Relaxed crystal structures

TiFeSi (Ima2), no spin, relaxed in r2SCAN+rVV10:
{"group": "Ima2", "cell": {"a": 6.88, "b": 10.659, "c": 6.184}, "sites": [["Ti", "4b", 0.25, 0.1948, 1.031], ["Ti", "4b", 0.25, 0.5036, 0.1486], ["Ti", "4b", 0.25, 0.7737, -0.0036], ["Fe", "8c", 0.0343, 0.1233, 0.3517], ["Fe", "4a", 0, 0, -0.0175], ["Si", "8c", 0.0087, 0.3325, 0.2263], ["Si", "4b", 0.25, 0.9701, 0.2368]]}

TiCuH (P4/nmm), relaxed in r2SCAN+rVV10:
{"group": "P4/nmm", "origin": 1, "cell": {"a": 2.985, "c": 6.798}, "sites": [["Ti", "2c", 0, 0.5, 0.6766], ["Cu", "2c", 0, 0.5, 0.0918], ["H", "2b", 0, 0, 0.5]]}

Ti3Cu2ZnAl6 (P4/mmm), relaxed in r2SCAN+rVV10:
{"group": "P4/mmm", "cell": {"a": 3.924, "c": 11.339}, "sites": [["Ti", "1a", 0, 0, 0], ["Zn", "1c", 0.5, 0.5, 0], ["Ti", "2g", 0, 0, 0.3361], ["Cu", "2h", 0.5, 0.5, 0.3334], ["Al", "4i", 0, 0.5, 0.1728], ["Al", "2e", 0, 0.5, 0.5]]}

Ti3Cu2ZnGa6 (P4/mmm), relaxed in r2SCAN+rVV10:
{"group": "P4/mmm", "cell": {"a": 3.892, "c": 11.325}, "sites": [["Ti", "1a", 0, 0, 0], ["Zn", "1c", 0.5, 0.5, 0], ["Ti", "2g", 0, 0, 0.3355], ["Cu", "2h", 0.5, 0.5, 0.3337], ["Ga", "4i", 0, 0.5, 0.1724], ["Ga", "2e", 0, 0.5, 0.5]]}

Ti3Au2ZnGa6 (P4/mmm), relaxed in r2SCAN+rVV10:
{"group": "P4/mmm", "cell": {"a": 4.012, "c": 11.494}, "sites": [["Ti", "1a", 0, 0, 0], ["Zn", "1c", 0.5, 0.5, 0], ["Ti", "2g", 0, 0, 0.3349], ["Au", "2h", 0.5, 0.5, 0.3284], ["Ga", "4i", 0, 0.5, 0.1656], ["Ga", "2e", 0, 0.5, 0.5]]}

Ti3Cu2CdGa6 (P4/mmm), relaxed in r2SCAN+rVV10:
{"group": "P4/mmm", "cell": {"a": 3.957, "c": 11.395}, "sites": [["Ti", "1a", 0, 0, 0], ["Cd", "1c", 0.5, 0.5, 0], ["Ti", "2g", 0, 0, 0.3384], ["Cu", "2h", 0.5, 0.5, 0.3364], ["Ga", "4i", 0, 0.5, 0.1796], ["Ga", "2e", 0, 0.5, 0.5]]}

Ti3Cu2CdGa6 (P4/mmm), relaxed in vdW-DF-cx:
{"group": "P4/mmm", "cell": {"a": 3.966, "c": 11.388}, "sites": [["Ti", "1a", 0, 0, 0], ["Cd", "1c", 0.5, 0.5, 0], ["Ti", "2g", 0, 0, 0.3382], ["Cu", "2h", 0.5, 0.5, 0.3369], ["Ga", "4i", 0, 0.5, 0.1792], ["Ga", "2e", 0, 0.5, 0.5]]}

Ti3Au2ZnAl6 (P4/mmm), relaxed in r2SCAN+rVV10:
{"group": "P4/mmm", "cell": {"a": 4.012, "c": 11.492}, "sites": [["Ti", "1a", 0, 0, 0], ["Zn", "1c", 0.5, 0.5, 0], ["Ti", "2g", 0, 0, 0.3356], ["Au", "2h", 0.5, 0.5, 0.3304], ["Al", "4i", 0, 0.5, 0.167], ["Al", "2e", 0, 0.5, 0.5]]}

Ti3Ag2ZnGa6 (P4/mmm), relaxed in r2SCAN+rVV10:
{"group": "P4/mmm", "cell": {"a": 4.01, "c": 11.488}, "sites": [["Ti", "1a", 0, 0, 0], ["Zn", "1c", 0.5, 0.5, 0], ["Ti", "2g", 0, 0, 0.3317], ["Ag", "2h", 0.5, 0.5, 0.3324], ["Ga", "4i", 0, 0.5, 0.1661], ["Ga", "2e", 0, 0.5, 0.5]]}

Ti3Cu2ZnGa6 (Cmmm), relaxed in r2SCAN+rVV10:
{"group": "Cmmm", "cell": {"a": 16.523, "b": 5.507, "c": 3.77}, "sites": [["Zn", "2a", 0, 0, 0], ["Cu", "4g", 0.3313, 0, 0], ["Ti", "4g", 0.1656, 0, 0], ["Ti", "2b", 0.5, 0, 0], ["Ga", "8q", 0.0859, 0.2571, 0.5], ["Ga", "4f", 0.25, 0.25, 0.5]]}

Ti3Cu2ZnGa6 (I4/mmm), relaxed in r2SCAN+rVV10:
{"group": "I4/mmm", "cell": {"a": 3.913, "c": 22.71}, "sites": [["Ti", "2a", 0, 0, 0], ["Zn", "2b", 0, 0, 0.5], ["Ti", "4e", 0, 0, 0.1631], ["Cu", "4e", 0, 0, 0.3249], ["Ga", "8g", 0, 0.5, 0.0851], ["Ga", "4d", 0, 0.5, 0.25]]}
